Relaxed surfaces of K4SnO4 (P-1)

Miller indices refer to the conventional cell with roughly a = 6.5 Å, b = 6.5 Å, c = 9.7 Å, alpha = 80.1°, beta = 71.8°, gamma = 66.8°. A slab's termination, or an adsorbate's site, needn't be the most stable one. Unless it was free, the lattice is the bulk crystal's, which may come from another functional.

A (011) slab (24 K, 24 O and 6 Sn atoms), relaxed in r2SCAN:
54
Lattice="6.5172 0 0 -0.5151 10.69 0 0 0 30.1588" pbc="T T F"
K 1.947 5.309 7.863
K -0.083 10.023 8.176
O 0.652 7.457 8.384
O 0.938 3.072 8.637
K 4.959 3.588 8.743
K 2.928 8.598 8.794
O 4.228 6.105 9.083
O 2.427 0.244 9.454
Sn 5.797 7.109 9.75
Sn 1.787 2.022 10.054
O 5.119 8.913 10.239
O 3.39 2.945 10.767
K 4.662 0.5 11.016
K 2.595 5.472 11.132
O 0.074 6.364 11.391
O 0.555 1.716 11.582
K 0.927 9.677 11.659
K 5.514 3.985 12.056
K 4.632 8.109 12.909
K 2.684 2.409 13.34
O 3.115 10.367 13.432
O 3.421 5.808 13.617
K 0.928 6.59 13.894
K 5.994 0.937 13.966
O 0.298 9.13 14.245
O 4.955 3.255 14.628
Sn 1.865 10.112 14.947
Sn 4.246 5.01 15.212
O 1.672 1.177 15.531
O 5.814 5.992 15.914
K 0.632 3.496 16.193
K 5.184 8.533 16.265
O 2.691 9.315 16.542
O 2.997 4.755 16.727
K 3.943 2.024 16.819
K 1.479 7.013 17.25
K 1.112 0.448 18.102
K 5.185 5.446 18.5
O 6.071 2.717 18.576
O 6.037 8.758 18.768
K 3.517 9.65 19.027
K 1.965 3.932 19.142
O 3.237 1.488 19.392
O 0.992 6.21 19.92
Sn 4.84 2.41 20.105
Sn 0.315 8.013 20.409
O 4.2 4.189 20.705
O 1.884 9.018 21.076
K 1.668 0.845 21.416
K 3.184 6.524 21.365
O 5.688 1.36 21.522
O 5.46 7.665 21.774
K 6.195 5.099 21.983
K 4.165 9.813 22.296

A (01-1) slab (24 K, 24 O and 6 Sn atoms), relaxed in r2SCAN:
54
Lattice="6.5172 0 0 0.9505 11.3359 0 0 0 29.463" pbc="T T F"
K 2.576 2.157 7.942
K 3.757 7.406 8.059
O 3.439 4.75 8.157
O 2.781 10.958 8.502
K 0.996 9.186 8.784
K 5.527 3.491 9.064
O 4.512 1.01 9.485
O 5.143 8.992 9.68
Sn 4.287 10.774 9.739
Sn 2.636 4.99 9.94
O 1.928 6.842 9.976
O 1.338 3.545 10.319
K 0.413 0.967 10.62
K 5.95 6.791 10.91
O 4.171 4.751 11.182
O 3.538 10.921 11.571
K 3.564 2.15 11.811
K 3.071 8.282 11.944
K 6.387 3.95 12.665
K 5.877 10.109 12.808
O 5.916 1.305 13.042
O 5.255 7.501 13.372
K 3.592 5.435 13.674
K 2.526 11.281 13.927
O 1.533 8.757 14.208
O 1.101 5.486 14.505
Sn 6.8 7.272 14.581
Sn 5.204 1.481 14.882
O 4.386 3.267 14.958
O 4.904 11.332 15.255
K 3.912 8.808 15.536
K 1.895 3.318 15.789
O 0.232 1.252 16.091
O 6.088 7.448 16.421
K 7.078 9.98 16.655
K 5.617 4.803 16.798
K 2.416 0.471 17.519
K 1.923 6.603 17.652
O 2.9 9.168 17.892
O 1.316 4.002 18.281
K 6.054 1.962 18.553
K 5.074 7.786 18.843
O 4.148 5.209 19.144
O 3.559 1.911 19.487
Sn 2.851 3.764 19.523
Sn 2.15 9.315 19.724
O 1.295 11.097 19.783
O 0.975 7.743 19.978
K 6.477 5.262 20.399
K 5.442 10.903 20.679
O 3.657 9.131 20.961
O 2.048 4.003 21.306
K 1.73 1.347 21.404
K 2.911 6.596 21.521

A (110) slab (24 K, 24 O and 6 Sn atoms), relaxed in r2SCAN with the first 20 atoms held:
54
Lattice="7.1986 0 0 -1.192 9.6606 0 0 0 31.0591" pbc="T T F"
K 0.083 2.15 12.918
K 3.474 2.666 12.961
O 5.167 0.852 13.9
K 1.985 8.65 13.887
K 5.559 8.153 14.049
O 1.57 3.697 14.454
O 3.592 6.32 14.524
K 5.736 4.565 14.646
O 0.374 6.595 14.644
Sn 1.923 5.486 15.184
Sn 5.218 0.936 15.875
K 1.406 1.857 16.413
O 5.576 9.487 16.415
O 3.55 0.102 16.535
O 5.571 2.725 16.605
K 0.391 7.93 17.01
O 1.975 5.571 17.159
K 3.965 7.433 17.172
K 3.668 3.756 18.099
K -0.14 4.272 18.141
K 6.925 1.472 8.003
K 5.715 6.981 8.819
O 0.024 9.232 8.779
K 1.917 6.175 8.876
O 0.114 4.344 9.286
O 4.086 5.006 9.423
K 2.486 2.539 9.491
O 5.071 1.998 9.563
Sn 5.555 3.833 10.042
Sn 0.38 8.945 10.695
O 1.915 7.727 11.013
K 4.96 0.065 11.233
O 5.97 7.986 11.357
O 2.031 0.937 11.654
K 3.971 6.268 11.836
O 5.59 4.048 12.008
K 0.4 5.776 12.058
K 6.742 0.646 19.001
O 1.551 2.374 19.051
K 3.171 0.154 19.223
O 5.111 5.485 19.405
O -0.02 8.097 19.702
K 2.182 6.357 19.826
O 4.035 8.356 20.046
Sn 5.57 7.138 20.364
Sn 1.587 2.59 21.017
O 2.071 4.424 21.496
O 3.056 1.416 21.636
K 4.656 3.883 21.568
O -0.171 2.078 21.773
K 5.224 0.248 22.183
K 0.235 9.102 22.24
O 5.926 6.851 22.28
K 0.216 4.95 23.056

A (101) slab (16 K, 16 O and 4 Sn atoms), relaxed in r2SCAN:
36
Lattice="6.5014 0 0 -0.8034 9.8458 0 0 0 26.2758" pbc="T T F"
K 1.708 1.955 7.839
K 2.09 6.118 8.744
O -0.047 9.752 8.793
O 4.45 6.982 9.012
K 5.329 4.557 9.18
O 3.869 2.283 9.27
Sn 5.715 8.252 9.81
K 2.482 9.521 9.788
O 1.271 3.834 9.925
K 6.187 1.636 10.621
O 0.808 7.36 10.598
Sn 2.862 3.01 10.803
O 4.686 9.003 11.34
O 4.091 4.302 11.658
K 3.185 6.828 11.809
O 2.253 1.598 12.029
K 0.156 5.246 12.014
K 0.358 9.056 12.882
K 4.193 0.163 13.394
O 2.298 7.621 14.247
K 4.395 3.973 14.262
K 1.366 2.391 14.467
O 0.461 4.918 14.618
O 6.366 0.216 14.936
Sn 1.689 6.209 15.473
O 3.744 1.86 15.678
K 4.866 7.584 15.655
O 3.28 5.385 16.351
Sn 5.338 0.968 16.465
K 1.266 9.544 16.488
O 0.682 6.936 17.006
K 5.724 4.663 17.096
O 0.101 2.238 17.264
K 2.461 3.101 17.532
O 3.794 9.313 17.483
K 2.843 7.264 18.437
